Relaxed point defects in ZrO2 (P42/nmc)

Each is one defect in a periodic cell, named by the atoms that it adds and removes. Nearby atoms may have rearranged, and its site needn't be the most stable one. Unless it was free, the lattice is the bulk crystal's, which may come from another functional.

One interstitial Zn atom (O40ZnZr20), loosely relaxed in r2SCAN:
61
Lattice="3.6015 7.2029 -5.2281 3.6015 7.2029 5.2281 7.2029 -3.6015 -5.2281" pbc="T T T"
O 9.738 2.691 -8.024
O 8.076 4.576 -7.583
Zr 9.875 4.434 -6.539
Zr 6.309 4.495 -6.516
O 6.394 6.38 -5.596
O 6.269 2.674 -5.513
O 9.939 2.673 -5.436
O 9.945 6.168 -5.424
O 13.427 9.846 -5.423
O 8.114 0.901 -4.969
O 8.096 4.426 -4.987
O 4.484 4.471 -5.001
O 8.337 8.002 -4.965
O 11.648 8.037 -4.953
Zr 4.531 2.641 -3.989
Zn 6.192 7.901 -4.023
Zr 11.561 9.863 -3.97
Zr 8.138 -0.912 -3.91
Zr 8.104 2.651 -3.862
Zr 4.213 6.121 -3.874
Zr 8.223 6.127 -3.912
Zr 11.705 6.237 -3.914
Zr 8.003 9.801 -3.947
O 2.725 2.633 -2.985
O 6.271 2.898 -2.952
O 6.245 6.179 -3.028
O 6.303 10.477 -2.982
O 9.846 9.934 -2.871
O 6.348 -0.921 -2.801
O 9.9 2.771 -2.837
O 9.917 6.274 -2.825
O 4.62 0.963 -2.415
O 4.386 4.543 -2.358
O 11.672 8.039 -2.358
O 8.021 1.071 -2.32
O 8.111 4.544 -2.331
O 4.483 8.043 -2.28
O 8.096 8.119 -2.303
O 8.182 11.945 -2.297
Zr 2.772 0.887 -1.567
Zr 6.236 4.441 -1.365
Zr 2.624 4.498 -1.264
Zr 9.909 4.461 -1.253
Zr 9.888 8.071 -1.307
Zr 6.311 11.712 -1.345
Zr 6.32 0.78 -1.226
Zr 6.29 8.027 -1.222
O 2.701 2.651 -0.408
O 6.302 9.887 -0.354
O 6.347 2.68 -0.305
O 6.309 6.224 -0.333
O 9.918 6.301 -0.218
O 4.507 4.445 0.246
O 8.082 8.054 0.248
O 8.132 4.472 0.27
O 4.584 8.049 0.307
O 0.7 0.788 0.351
Zr 4.498 6.216 1.298
Zr 8.188 6.245 1.293
O 6.361 6.451 2.222
O 4.493 8.135 2.912

One interstitial Zn atom (O96ZnZr48, charge +2), relaxed in r2SCAN:
145
Lattice="0 -7.2029 10.4561 7.2029 -10.8044 0 7.2029 10.8044 0" pbc="T T T"
O 4.506 -6.32 0.242
O 8.101 -6.264 0.24
O 4.491 -2.733 0.236
O 8.087 0.898 0.238
O 11.721 0.897 0.239
O 4.497 4.537 0.238
O 8.094 4.479 0.241
O 8.095 8.054 0.23
O 8.098 -2.686 0.266
O 11.708 -2.687 0.265
O 0.888 0.901 0.368
O 4.487 0.892 0.355
Zn 2.692 0.889 1.186
Zr 7.955 -7.977 1.312
Zr 4.502 -4.544 1.29
Zr 8.107 -4.46 1.303
Zr 11.702 -4.461 1.3
Zr 0.755 -1.042 1.299
Zr 4.655 -1.027 1.319
Zr 8.146 -0.89 1.292
Zr 11.67 -0.89 1.294
Zr 8.136 2.687 1.289
Zr 11.668 2.691 1.285
Zr 4.641 2.827 1.304
Zr 8.101 6.251 1.292
O 9.907 -8.218 2.213
O 2.696 -0.81 2.211
O 9.905 -4.552 2.348
O 2.699 -4.456 2.321
O 6.304 -4.508 2.342
O 9.903 2.712 2.332
O 6.3 6.292 2.342
O 6.236 -8.074 2.368
O 6.374 -0.935 2.373
O 9.906 -0.92 2.353
O 13.444 -0.927 2.368
O 6.36 2.719 2.365
O 8.106 -6.37 2.869
O 4.486 -6.269 2.856
O 8.122 -2.743 2.878
O 11.691 -2.74 2.876
O 0.894 -2.648 2.855
O 4.507 -2.646 2.859
O 8.117 0.897 2.854
O 11.693 0.897 2.855
O 4.5 4.432 2.867
O 8.115 4.528 2.856
O 8.085 -9.898 2.961
O 4.523 0.872 2.954
Zr 6.29 -9.913 3.926
Zr 2.7 -6.312 3.91
Zr 6.279 -6.305 3.925
Zr 9.904 -6.262 3.928
Zr 2.7 -2.74 3.906
Zr 6.321 -2.701 3.932
Zr 9.906 -2.697 3.924
Zr 13.492 -2.7 3.931
Zr 6.317 0.891 3.927
Zr 9.905 0.895 3.917
Zr 6.322 4.5 3.925
Zr 2.702 0.897 4.029
O 9.906 -8.073 4.939
O 2.7 -4.505 4.919
O 2.702 -0.936 4.939
O 9.905 2.694 4.919
O 6.317 -11.704 4.968
O 6.311 -8.111 4.971
O 6.298 -4.505 4.958
O 9.905 -4.496 4.964
O 13.512 -4.504 4.958
O 6.29 -0.9 4.97
O 9.905 -0.906 4.961
O 6.295 2.693 4.968
O 4.502 -9.913 5.475
O 8.147 -9.906 5.539
O 4.514 -6.31 5.46
O 8.105 -6.291 5.484
O 11.707 -6.29 5.483
O 0.896 -2.711 5.467
O 4.506 -2.71 5.468
O 8.09 -2.699 5.481
O 11.719 -2.699 5.481
O 4.463 0.899 5.535
O 8.103 0.89 5.472
O 8.09 4.493 5.462
Zr 8.105 -11.723 6.533
Zr 4.534 -8.118 6.501
Zr 8.106 -8.09 6.532
Zr 11.704 -8.09 6.533
Zr 0.869 -4.501 6.501
Zr 4.535 -4.498 6.499
Zr 8.107 -4.497 6.528
Zr 11.703 -4.497 6.53
Zr 4.499 -0.917 6.532
Zr 8.107 -0.902 6.529
Zr 11.701 -0.902 6.528
Zr 8.072 2.685 6.501
O 2.702 -8.06 7.485
O 2.702 -4.553 7.482
O 6.302 -11.709 7.577
O 9.904 -11.715 7.567
O 6.317 -8.112 7.582
O 9.905 -8.09 7.571
O 6.317 -4.493 7.574
O 9.905 -4.514 7.569
O 13.492 -4.494 7.576
O 6.302 -0.907 7.577
O 9.905 -0.9 7.564
O 6.29 2.69 7.579
O 8.107 -13.528 8.083
O 4.497 -9.886 8.083
O 8.107 -9.914 8.121
O 0.852 -6.306 8.07
O 4.552 -6.305 8.067
O 8.099 -6.302 8.098
O 11.713 -6.303 8.099
O 4.496 -2.725 8.083
O 8.108 -2.696 8.091
O 11.7 -2.696 8.091
O 4.497 0.888 8.118
O 8.107 0.914 8.079
Zr 2.704 -6.303 8.905
Zr 6.302 -13.492 9.118
Zr 2.7 -9.901 9.132
Zr 6.301 -9.917 9.12
Zr 9.904 -9.913 9.138
Zr 6.328 -6.308 9.14
Zr 9.907 -6.305 9.122
Zr 13.486 -6.306 9.145
Zr 2.7 -2.707 9.134
Zr 6.302 -2.692 9.115
Zr 9.904 -2.699 9.13
Zr 6.303 0.881 9.118
O 2.667 -8.065 10.07
O 2.697 -4.542 10.071
O 6.335 -15.302 10.195
O 6.296 -11.704 10.179
O 9.903 -11.699 10.185
O 6.267 -8.107 10.203
O 9.903 -8.094 10.192
O 13.539 -8.112 10.197
O 6.261 -4.504 10.193
O 9.906 -4.514 10.182
O 6.297 -0.908 10.177
O 9.902 -0.914 10.171

One interstitial Zn atom (O96ZnZr48, charge +1, atomic moments summing to 0.8 μB), relaxed in r2SCAN:
145
Lattice="0 -7.2029 10.4561 7.2029 -10.8044 0 7.2029 10.8044 0" pbc="T T T"
O 4.493 -2.749 0.223
O 8.11 8.061 0.227
O 4.495 -6.322 0.252
O 8.114 -6.277 0.253
O 8.105 -2.695 0.278
O 11.698 -2.695 0.28
O 0.838 0.869 0.337
O 4.564 0.872 0.345
O 8.077 0.891 0.26
O 11.723 0.892 0.26
O 4.489 4.53 0.256
O 8.106 4.484 0.252
Zn 2.701 0.87 1.193
Zr 8.054 -8.017 1.348
Zr 4.492 -4.553 1.292
Zr 8.091 -4.491 1.323
Zr 11.711 -4.489 1.327
Zr 0.747 -1.044 1.29
Zr 4.647 -1.049 1.283
Zr 8.132 -0.905 1.305
Zr 11.667 -0.904 1.304
Zr 8.111 2.686 1.303
Zr 11.693 2.686 1.305
Zr 8.107 6.254 1.29
Zr 4.549 2.789 1.352
O 2.7 -0.822 2.211
O 2.698 -4.428 2.322
O 6.267 -4.422 2.338
O 9.901 2.731 2.332
O 6.334 6.384 2.34
O 6.262 -8.055 2.374
O 9.901 -7.727 2.351
O 9.9 -4.483 2.351
O 6.339 -0.871 2.372
O 9.9 -0.876 2.358
O 13.458 -0.873 2.374
O 6.339 2.753 2.376
O 4.482 -6.248 2.859
O 8.035 -6.207 2.899
O 8.106 -2.682 2.889
O 11.694 -2.684 2.89
O 0.898 -2.598 2.866
O 4.498 -2.6 2.864
O 8.106 0.933 2.871
O 11.694 0.933 2.872
O 4.565 4.6 2.902
O 8.118 4.558 2.859
O 8.107 -9.792 2.961
O 4.49 1.023 2.966
Zr 6.291 -9.871 3.932
Zr 2.699 -6.298 3.926
Zr 6.267 -6.278 3.93
Zr 9.901 -6.261 3.92
Zr 2.698 -2.704 3.905
Zr 6.308 -2.675 3.934
Zr 9.899 -2.686 3.925
Zr 13.491 -2.675 3.935
Zr 6.306 0.933 3.932
Zr 9.9 0.91 3.918
Zr 6.336 4.526 3.93
Zr 2.697 0.937 4.031
O 2.697 -4.474 4.917
O 2.697 -0.891 4.937
O 9.899 2.704 4.923
O 6.321 -11.673 4.966
O 6.29 -8.075 4.984
O 9.898 -8.056 4.999
O 6.274 -4.479 4.966
O 13.526 -4.48 4.968
O 9.898 -4.442 4.986
O 6.275 -0.868 4.964
O 9.901 -0.891 4.969
O 6.307 2.729 4.986
O 4.507 -9.895 5.48
O 8.118 -9.877 5.544
O 4.478 -6.289 5.477
O 8.101 -6.271 5.505
O 11.696 -6.271 5.509
O 0.901 -2.682 5.479
O 4.495 -2.682 5.479
O 8.061 -2.677 5.492
O 11.739 -2.679 5.492
O 4.477 0.928 5.546
O 8.091 0.909 5.479
O 8.118 4.516 5.476
Zr 8.103 -11.692 6.537
Zr 4.537 -8.101 6.511
Zr 0.865 -4.475 6.507
Zr 4.532 -4.476 6.507
Zr 8.109 -4.476 6.536
Zr 11.695 -4.477 6.538
Zr 4.499 -0.888 6.537
Zr 8.102 -0.884 6.531
Zr 11.701 -0.883 6.531
Zr 8.062 2.704 6.51
Zr 8.113 -8.064 6.554
Zr 11.691 -8.064 6.555
O 2.697 -8.054 7.494
O 2.699 -4.549 7.499
O 6.302 -11.691 7.577
O 9.902 -11.712 7.57
O 6.316 -8.11 7.59
O 9.901 -8.082 7.607
O 6.312 -4.48 7.58
O 9.901 -4.495 7.584
O 13.49 -4.482 7.58
O 6.298 -0.885 7.576
O 9.901 -0.875 7.567
O 6.284 2.697 7.592
O 8.107 -13.524 8.094
O 4.496 -9.878 8.086
O 8.112 -9.915 8.13
O 0.849 -6.3 8.071
O 4.547 -6.3 8.075
O 8.097 -6.293 8.12
O 11.705 -6.293 8.122
O 4.494 -2.717 8.095
O 8.104 -2.68 8.104
O 11.699 -2.68 8.104
O 4.489 0.891 8.132
O 8.104 0.928 8.087
Zr 2.697 -6.302 8.901
Zr 6.306 -13.518 9.136
Zr 2.698 -9.903 9.128
Zr 6.306 -9.938 9.12
Zr 9.901 -6.307 9.146
Zr 6.294 -2.712 9.137
Zr 9.901 -2.711 9.141
Zr 6.294 0.868 9.123
Zr 9.901 -9.915 9.167
Zr 6.314 -6.31 9.174
Zr 13.49 -6.31 9.173
Zr 2.699 -2.699 9.155
O 2.707 -8.05 10.082
O 2.7 -4.552 10.103
O 6.317 -15.305 10.201
O 6.303 -11.721 10.182
O 9.904 -11.705 10.19
O 6.285 -8.139 10.203
O 9.902 -8.097 10.215
O 13.517 -8.136 10.206
O 6.285 -4.499 10.2
O 9.899 -4.518 10.188
O 6.302 -0.914 10.182
O 9.901 -0.911 10.166
